Relaxed point defects in AlN (P63mc)

Each is one defect in a periodic cell, named by the atoms that it adds and removes. Nearby atoms may have rearranged, and its site needn't be the most stable one. Unless it was free, the lattice is the bulk crystal's, which may come from another functional.

V in place of one Al atom (Al31N32V, atomic moments summing to 1.8 μB), loosely relaxed in r2SCAN:
64
Lattice="-1.5534 8.0718 -4.9788 -1.5534 8.0718 4.9788 7.7671 2.6906 -4.9788" pbc="T T T"
N 4.661 9.866 -8.058
Al 3.112 8.969 -7.467
Al 6.215 8.972 -7.47
Al 4.657 11.658 -7.461
N 4.665 6.277 -5.568
N 0.09 8.918 -5.596
N 3.125 8.967 -5.571
N 6.213 8.985 -5.574
N 1.554 11.659 -5.569
N 4.657 11.663 -5.556
N 3.106 14.352 -5.574
N 4.662 17.043 -5.569
Al 3.11 7.175 -4.982
Al 6.202 7.201 -4.976
Al 1.582 9.866 -4.975
Al 4.665 9.87 -4.982
Al 3.103 12.563 -4.984
Al 4.655 15.248 -4.984
N 1.562 4.489 -3.086
N 4.658 4.485 -3.078
N 0.004 7.171 -3.079
N 3.109 7.175 -3.085
N 6.213 7.179 -3.078
N 1.559 9.865 -3.077
N 4.662 9.858 -3.086
N 0.002 12.557 -3.079
N 3.1 12.562 -3.088
N 1.554 15.248 -3.077
N 4.653 15.253 -3.089
N -1.552 9.866 -3.016
Al 0.001 3.613 -2.506
Al 3.108 3.585 -2.49
Al 1.56 6.28 -2.49
Al 4.662 6.279 -2.493
Al 0.007 8.965 -2.483
Al 3.111 8.964 -2.489
Al 6.218 8.972 -2.491
Al 4.64 11.647 -2.505
Al -1.553 11.665 -2.484
Al 1.554 11.658 -2.491
Al 0.004 14.348 -2.489
Al 3.109 14.351 -2.491
N 0.001 3.688 -0.618
N 1.563 6.29 -0.593
N 0 8.97 -0.578
N 3.102 8.956 -0.592
N 4.575 11.61 -0.617
N -1.556 11.661 -0.578
N 1.539 11.654 -0.595
N 0.013 14.338 -0.592
V 0.001 1.795 -0.061
Al 1.567 4.507 0.005
Al 0.003 7.175 -0.007
Al 3.109 7.174 0.003
Al 4.649 9.844 0.004
Al -1.555 9.867 0.011
Al 1.556 9.865 -0.006
Al -0.001 12.552 -0.003
Al 3.079 12.555 0.003
Al -1.538 15.224 0.003
N 0.004 7.167 1.89
N -1.553 9.866 1.938
N 1.564 9.868 1.891
Al 0.023 8.956 2.473

V in place of one Al atom (Al31N32V, charge -2, atomic moments summing to 2.9 μB), loosely relaxed in r2SCAN:
64
Lattice="-1.5534 8.0718 -4.9788 -1.5534 8.0718 4.9788 7.7671 2.6906 -4.9788" pbc="T T T"
N 4.649 9.867 -8.045
Al 3.101 8.978 -7.454
Al 6.207 8.979 -7.466
Al 4.657 11.66 -7.45
N 0.229 8.817 -5.718
N 4.628 6.298 -5.57
N 3.112 8.988 -5.557
N 6.191 9.002 -5.575
N 1.583 11.678 -5.601
N 3.105 14.353 -5.578
N 4.658 17.02 -5.59
N 4.638 11.661 -5.537
Al -0.025 7.184 -4.972
Al 3.075 7.195 -4.98
Al 6.193 7.195 -4.993
Al 1.502 9.892 -4.967
Al 4.648 9.877 -4.975
Al 3.099 12.566 -4.984
Al 4.647 15.254 -4.986
N 1.561 4.479 -3.092
N 4.66 4.491 -3.09
N 0.017 7.155 -3.055
N 3.107 7.174 -3.077
N 6.208 7.178 -3.086
N 4.67 9.862 -3.089
N 0 12.568 -3.06
N 3.087 12.577 -3.097
N 1.542 15.255 -3.071
N 4.629 15.261 -3.102
N 1.582 9.86 -3.049
N -1.567 9.873 -2.815
Al 3.112 3.587 -2.505
Al 1.564 6.258 -2.472
Al 4.664 6.277 -2.497
Al -0.003 8.972 -2.487
Al 3.13 8.969 -2.473
Al 6.218 8.97 -2.5
Al -1.551 11.664 -2.472
Al 1.548 11.658 -2.487
Al 4.648 11.665 -2.492
Al -0.008 14.351 -2.477
Al 3.095 14.359 -2.486
N -0.06 3.761 -0.676
N 4.508 11.62 -0.665
N 1.582 6.25 -0.58
N 0.034 8.947 -0.566
N 3.138 8.951 -0.58
N -1.564 11.682 -0.558
N 1.526 11.66 -0.595
N -0.003 14.328 -0.579
Al 1.526 4.398 0.008
Al 0.016 7.144 -0.025
Al 3.106 7.171 0.005
Al -1.545 9.862 -0.042
Al 1.584 9.865 -0.024
Al 4.701 9.924 0.003
Al -0.007 12.556 0.001
Al 3.097 12.562 -0.016
V 0.178 1.754 0.055
N 0.001 7.143 1.857
N -1.546 9.865 1.889
N 1.578 9.88 1.86
Al 0.033 8.945 2.428
Al -1.571 11.677 2.474

V in place of one Al atom (Al31N32V, charge -4, atomic moments summing to 2.7 μB), loosely relaxed in r2SCAN:
64
Lattice="-1.5534 8.0718 -4.9788 -1.5534 8.0718 4.9788 7.7671 2.6906 -4.9788" pbc="T T T"
N 4.657 9.823 -8.047
Al 4.631 11.649 -7.555
Al 6.218 8.938 -7.444
Al 3.087 8.972 -7.439
N 4.585 11.638 -5.667
N 0.363 8.758 -5.558
N 6.194 9.037 -5.557
N 1.592 11.689 -5.554
N 3.109 14.35 -5.55
N 4.655 16.995 -5.554
N 4.619 6.304 -5.545
N 3.167 8.984 -5.545
Al 4.584 4.497 -4.957
Al 3.065 7.2 -4.962
Al 6.165 7.238 -4.955
Al 1.586 9.892 -4.953
Al 4.669 9.925 -4.957
Al 3.139 12.557 -4.954
Al 4.677 15.22 -4.953
N 1.533 4.466 -3.067
N 4.601 4.508 -3.065
N 0.005 7.122 -3.055
N 3.087 7.188 -3.057
N 6.164 7.216 -3.064
N 1.602 9.89 -3.055
N 4.668 9.895 -3.066
N 0.035 12.583 -3.068
N 3.135 12.561 -3.062
N 4.673 15.22 -3.06
N 1.562 15.244 -3.047
N -1.561 9.87 -2.86
Al 0.02 8.958 -2.579
Al -1.558 11.69 -2.576
Al 3.059 3.557 -2.466
Al 1.545 6.24 -2.455
Al 4.646 6.287 -2.47
Al 3.137 8.997 -2.456
Al 6.218 9.026 -2.466
Al 1.581 11.673 -2.465
Al 3.134 14.336 -2.463
Al -0.011 14.369 -2.46
Al 4.852 11.749 -2.399
N 0.081 8.924 -0.685
N -1.572 11.735 -0.687
N -0.058 3.884 -0.552
N 1.593 6.283 -0.566
N 3.125 8.935 -0.567
N 1.487 11.645 -0.579
N 4.381 11.564 -0.556
N 0.019 14.291 -0.566
Al -1.551 9.864 -0.352
V 0.122 1.729 -0.283
Al 1.55 4.458 0.018
Al 0.019 7.186 0.006
Al 3.116 7.172 0.032
Al 1.555 9.846 0.005
Al 4.683 9.885 0.017
Al -0.045 12.52 0.021
Al -1.558 15.204 0.027
N -1.573 9.874 1.452
N 0.008 7.184 1.895
N 1.554 9.857 1.893
Al -0.171 9.073 2.573
Al -1.529 11.445 2.584

V in place of one Al atom (Al31N32V, charge -3, atomic moments summing to 3.4 μB), loosely relaxed in r2SCAN:
64
Lattice="-1.5534 8.0718 -4.9788 -1.5534 8.0718 4.9788 7.7671 2.6906 -4.9788" pbc="T T T"
N 4.641 9.842 -8.029
Al 6.213 8.963 -7.457
Al 4.651 11.65 -7.462
Al 3.085 8.972 -7.448
N 0.146 8.885 -5.739
N 4.619 6.303 -5.585
N 3.087 8.979 -5.554
N 6.201 8.959 -5.568
N 1.563 11.665 -5.591
N 3.11 14.349 -5.58
N 4.661 17.031 -5.591
N 4.604 11.626 -5.54
Al 4.734 4.503 -4.981
Al 6.235 7.103 -4.981
Al -0.055 7.247 -4.967
Al 3.077 7.194 -4.977
Al 4.648 9.848 -4.989
Al 1.464 9.879 -4.967
Al 3.089 12.554 -4.994
Al 4.655 15.265 -4.994
N 1.575 4.483 -3.113
N 4.637 4.482 -3.066
N 3.113 7.173 -3.073
N 6.205 7.198 -3.066
N 4.673 9.85 -3.113
N 3.082 12.583 -3.115
N 1.54 15.256 -3.077
N 4.626 15.257 -3.115
N 0.027 7.138 -3.046
N 1.6 9.864 -3.046
N 0.012 12.587 -3.05
N -1.546 9.862 -2.564
Al 4.664 11.669 -2.556
Al 3.097 3.58 -2.499
Al 1.571 6.246 -2.469
Al 4.673 6.272 -2.498
Al 0.026 8.955 -2.483
Al 3.145 8.972 -2.469
Al 6.217 8.983 -2.499
Al -1.549 11.674 -2.484
Al 1.559 11.666 -2.478
Al -0.013 14.37 -2.469
Al 3.096 14.358 -2.494
N -0.008 3.755 -0.749
N 4.512 11.585 -0.749
N 1.592 6.247 -0.577
N 0.081 8.923 -0.561
N 3.154 8.954 -0.577
N -1.552 11.727 -0.561
N 1.556 11.678 -0.589
N -0.018 14.364 -0.575
Al -1.543 9.861 -0.178
Al 1.52 4.396 0.012
Al 0.018 7.132 -0.021
Al 3.112 7.174 0.003
Al 1.6 9.874 -0.021
Al 4.721 9.941 0.012
Al 0.01 12.578 -0.01
V 0.011 1.788 0.296
N -1.555 9.868 1.783
N -0.001 7.15 1.859
N 1.575 9.881 1.859
Al -0.005 8.973 2.412
Al -1.558 11.653 2.424

V in place of one Al atom (Al31N32V, charge -1, atomic moments summing to 2.5 μB), loosely relaxed in r2SCAN:
64
Lattice="-1.5534 8.0718 -4.9788 -1.5534 8.0718 4.9788 7.7671 2.6906 -4.9788" pbc="T T T"
N 4.66 9.866 -8.058
Al 3.111 8.971 -7.466
Al 6.215 8.973 -7.463
Al 4.67 11.666 -7.462
N 4.653 6.284 -5.576
N 0.141 8.888 -5.608
N 3.132 8.969 -5.572
N 6.207 8.988 -5.57
N 1.554 11.658 -5.57
N 3.106 14.352 -5.574
N 4.663 17.043 -5.57
N 4.651 11.661 -5.547
Al 4.666 4.486 -4.975
Al 0.019 7.161 -4.977
Al 3.107 7.176 -4.988
Al 6.216 7.172 -4.975
Al 1.576 9.858 -4.976
Al 4.666 9.868 -4.982
Al 3.1 12.56 -4.987
Al 4.655 15.253 -4.987
N 1.568 4.492 -3.093
N 4.656 4.484 -3.068
N 0.009 7.168 -3.073
N 3.112 7.173 -3.088
N 6.213 7.181 -3.068
N 1.566 9.863 -3.073
N 4.662 9.85 -3.094
N 0.001 12.558 -3.079
N 3.091 12.566 -3.098
N 1.553 15.249 -3.076
N 4.644 15.258 -3.098
N -1.541 9.861 -2.939
Al -0.001 3.624 -2.503
Al 3.107 3.585 -2.491
Al 1.563 6.277 -2.489
Al 4.666 6.276 -2.493
Al 0.004 8.968 -2.476
Al 3.113 8.963 -2.488
Al 6.217 8.972 -2.491
Al 4.63 11.643 -2.503
Al -1.553 11.65 -2.483
Al 1.552 11.658 -2.484
Al 0.001 14.347 -2.487
Al 3.108 14.35 -2.49
N 0.009 3.783 -0.657
N 4.497 11.555 -0.657
N 1.574 6.3 -0.595
N 3.099 8.941 -0.594
N 0.011 8.964 -0.566
N -1.558 11.669 -0.568
N 1.535 11.658 -0.591
N 0.014 14.33 -0.593
V -0.034 1.816 -0.069
Al 1.563 4.51 -0.002
Al 0.004 7.168 -0.006
Al 3.111 7.173 0.005
Al 4.644 9.847 -0.001
Al -1.553 9.867 0.002
Al 1.563 9.868 -0.006
Al 0.002 12.552 -0.004
N 0.003 7.162 1.888
N -1.555 9.868 1.936
N 1.567 9.871 1.888
Al 0.026 8.955 2.485

V in place of one Al atom (Al31N32V, charge +1, atomic moments summing to 0.9 μB), loosely relaxed in r2SCAN:
64
Lattice="-1.5534 8.0718 -4.9788 -1.5534 8.0718 4.9788 7.7671 2.6906 -4.9788" pbc="T T T"
N 4.665 9.867 -8.048
Al 3.109 8.965 -7.465
Al 6.218 8.97 -7.459
Al 4.641 11.655 -7.466
N 4.664 6.273 -5.566
N 0.001 8.94 -5.582
N 3.106 8.965 -5.566
N 6.216 8.976 -5.563
N 1.559 11.655 -5.569
N 4.667 11.662 -5.571
N 3.109 14.351 -5.564
N 4.664 17.035 -5.563
Al 4.647 4.49 -4.972
Al 3.107 7.174 -4.974
Al 6.175 7.203 -4.958
Al 1.572 9.871 -4.974
Al 4.659 9.867 -4.981
Al 3.11 12.561 -4.983
Al 4.657 15.241 -4.971
N 1.554 4.485 -3.07
N 4.66 4.486 -3.083
N 0.002 7.178 -3.069
N 3.111 7.174 -3.077
N 6.214 7.18 -3.07
N -1.552 9.883 -3.097
N 1.56 9.867 -3.084
N 4.662 9.865 -3.079
N 0.006 12.561 -3.072
N 3.107 12.557 -3.082
N 1.558 15.248 -3.076
N 4.665 15.248 -3.067
Al 3.11 3.586 -2.49
Al 1.561 6.281 -2.485
Al 4.66 6.279 -2.482
Al 0.026 8.966 -2.486
Al 3.112 8.964 -2.489
Al 6.216 8.975 -2.484
Al -1.55 11.696 -2.471
Al 1.559 11.658 -2.487
Al 4.653 11.656 -2.531
Al 3.108 14.35 -2.488
Al 0.008 14.357 -2.483
N 0.006 3.626 -0.563
N 1.555 6.285 -0.586
N 0 8.973 -0.591
N 3.107 8.966 -0.59
N 4.667 11.628 -0.602
N -1.549 11.659 -0.581
N 1.562 11.658 -0.59
N 0.007 14.343 -0.585
V -0.001 1.817 -0.042
Al 1.599 4.513 0.019
Al 0.002 7.178 0.002
Al 3.111 7.176 0.006
Al 4.658 9.822 0.021
Al -1.551 9.866 0.004
Al 1.558 9.866 -0.003
Al 0.01 12.552 0.004
Al -1.546 15.205 0.021
N 0.003 7.174 1.904
N -1.551 9.871 1.918
N 1.56 9.867 1.898
Al 0.014 8.966 2.45
Al -1.549 11.67 2.47

V in place of one Al atom (Al77N78V, charge +2), relaxed in r2SCAN:
156
Lattice="10.874 2.6906 4.9788 6.2137 5.3812 -9.9576 -1.5534 8.0718 9.9576" pbc="T T T"
Al 7.814 6.25 -7.464
N 4.672 6.282 -5.589
N 7.761 6.282 -5.589
N 10.872 6.28 -5.572
Al 4.666 4.483 -4.979
Al 6.216 7.173 -4.969
Al 9.322 7.175 -4.975
Al 12.422 7.173 -4.976
N 4.664 4.487 -3.084
N 7.771 4.485 -3.079
N 6.218 7.173 -3.08
N 9.321 7.173 -3.079
N 12.429 7.176 -3.079
N 15.535 7.174 -3.087
N 7.767 9.863 -3.083
N 10.876 9.865 -3.084
N 13.982 9.868 -3.088
Al 3.117 3.592 -2.501
Al 6.218 3.587 -2.493
Al 4.664 6.279 -2.488
Al 7.77 6.277 -2.486
Al 10.874 6.278 -2.49
Al 13.972 6.269 -2.488
Al 15.487 8.941 -2.484
Al 6.217 8.967 -2.489
Al 9.322 8.968 -2.492
Al 12.417 8.966 -2.487
N 1.511 0.922 -0.583
N 3.109 3.589 -0.598
N 6.214 3.583 -0.591
N 4.658 6.28 -0.591
N 7.768 6.278 -0.586
N 10.877 6.281 -0.584
N 13.986 6.28 -0.59
N 6.215 8.97 -0.591
N 9.323 8.971 -0.592
N 12.434 8.971 -0.592
N 4.658 11.657 -0.598
N 7.764 11.667 -0.595
N 10.875 11.659 -0.594
N 13.984 11.657 -0.593
Al 3.154 1.823 0.01
Al 1.602 4.51 0.009
Al 4.673 4.491 -0.005
Al 7.764 4.485 -0.01
Al 10.876 4.483 -0.031
Al 3.107 7.179 -0.005
Al 6.213 7.176 -0.003
Al 9.319 7.18 -0.01
Al 12.434 7.18 -0.009
Al 4.659 9.85 -0.004
Al 7.771 9.862 -0.004
Al 10.877 9.868 -0.003
Al 13.983 9.868 0.001
Al 6.21 12.5 0.01
Al 9.327 12.552 -0.001
Al 12.427 12.553 -0.001
N -0.001 1.794 1.799
N 3.106 1.796 1.891
N 1.555 4.483 1.889
N 4.659 4.485 1.893
N 7.767 4.485 1.903
N 10.874 4.485 1.893
N 3.105 7.174 1.892
N 6.21 7.176 1.895
N 9.319 7.174 1.903
N 12.429 7.173 1.903
N 4.658 9.866 1.892
N 7.764 9.865 1.895
N 10.874 9.864 1.898
N 13.986 9.862 1.896
N 6.21 12.555 1.891
N 9.318 12.557 1.897
N 12.428 12.554 1.898
N 15.538 12.552 1.895
Al 9.318 3.586 2.413
Al 10.873 6.282 2.413
Al 3.115 3.592 2.495
Al 6.209 3.586 2.482
Al 1.556 6.289 2.491
Al 4.658 6.28 2.487
Al 7.757 6.284 2.479
Al 3.107 8.967 2.488
Al 6.211 8.969 2.488
Al 9.32 8.976 2.481
Al 12.429 8.975 2.48
Al 4.659 11.648 2.496
Al 7.776 11.652 2.491
Al 10.873 11.658 2.484
Al 13.981 11.657 2.484
Al 9.331 14.345 2.489
Al 12.423 14.345 2.48
N 0.003 3.575 4.368
N 3.107 3.583 4.384
N 6.221 3.585 4.383
N 9.362 3.611 4.397
N 10.873 6.229 4.396
N 1.555 6.271 4.386
N 4.66 6.274 4.385
N 7.764 6.279 4.382
N 3.109 8.968 4.387
N 6.216 8.971 4.386
N 9.324 8.964 4.384
N 12.42 8.964 4.383
N 4.663 11.661 4.386
N 7.767 11.663 4.386
N 10.871 11.66 4.385
N 13.976 11.661 4.384
N 12.427 14.358 4.383
V 10.873 4.484 4.946
Al 1.558 4.481 4.979
Al 4.656 4.485 4.977
Al 7.719 4.515 4.99
Al 3.108 7.174 4.975
Al 6.199 7.183 4.975
Al 9.27 7.201 4.99
Al 1.562 9.866 4.969
Al 4.661 9.865 4.977
Al 7.764 9.871 4.977
Al 10.872 9.872 4.979
Al 6.214 12.554 4.982
Al 9.32 12.557 4.982
Al 12.422 12.553 4.976
Al 13.982 15.191 4.99
N 0 7.175 6.882
N 3.107 7.174 6.874
N 6.215 7.174 6.872
N 9.319 7.174 6.87
N 1.555 9.867 6.881
N 4.662 9.866 6.876
N 7.768 9.865 6.876
N 10.875 9.863 6.877
N 9.323 12.556 6.883
N 12.429 12.556 6.875
Al 0.005 8.968 7.391
Al 1.56 6.273 7.46
Al 4.66 6.278 7.465
Al 7.758 6.284 7.475
Al 10.874 6.333 7.472
Al 3.115 8.965 7.459
Al 6.214 8.968 7.465
Al 9.319 8.98 7.47
Al 7.769 11.658 7.468
Al 10.876 11.659 7.466
N 3.099 8.965 9.361
N 6.214 8.964 9.366
N 9.324 8.962 9.367
N 7.766 11.655 9.375
N 10.879 11.656 9.372
Al 7.767 9.856 9.947
Al 10.878 9.858 9.949
Al 9.32 7.17 9.957
Al 4.665 9.861 9.951
N 4.66 9.867 11.852
N 7.769 9.865 11.86
Al 9.322 8.958 12.435
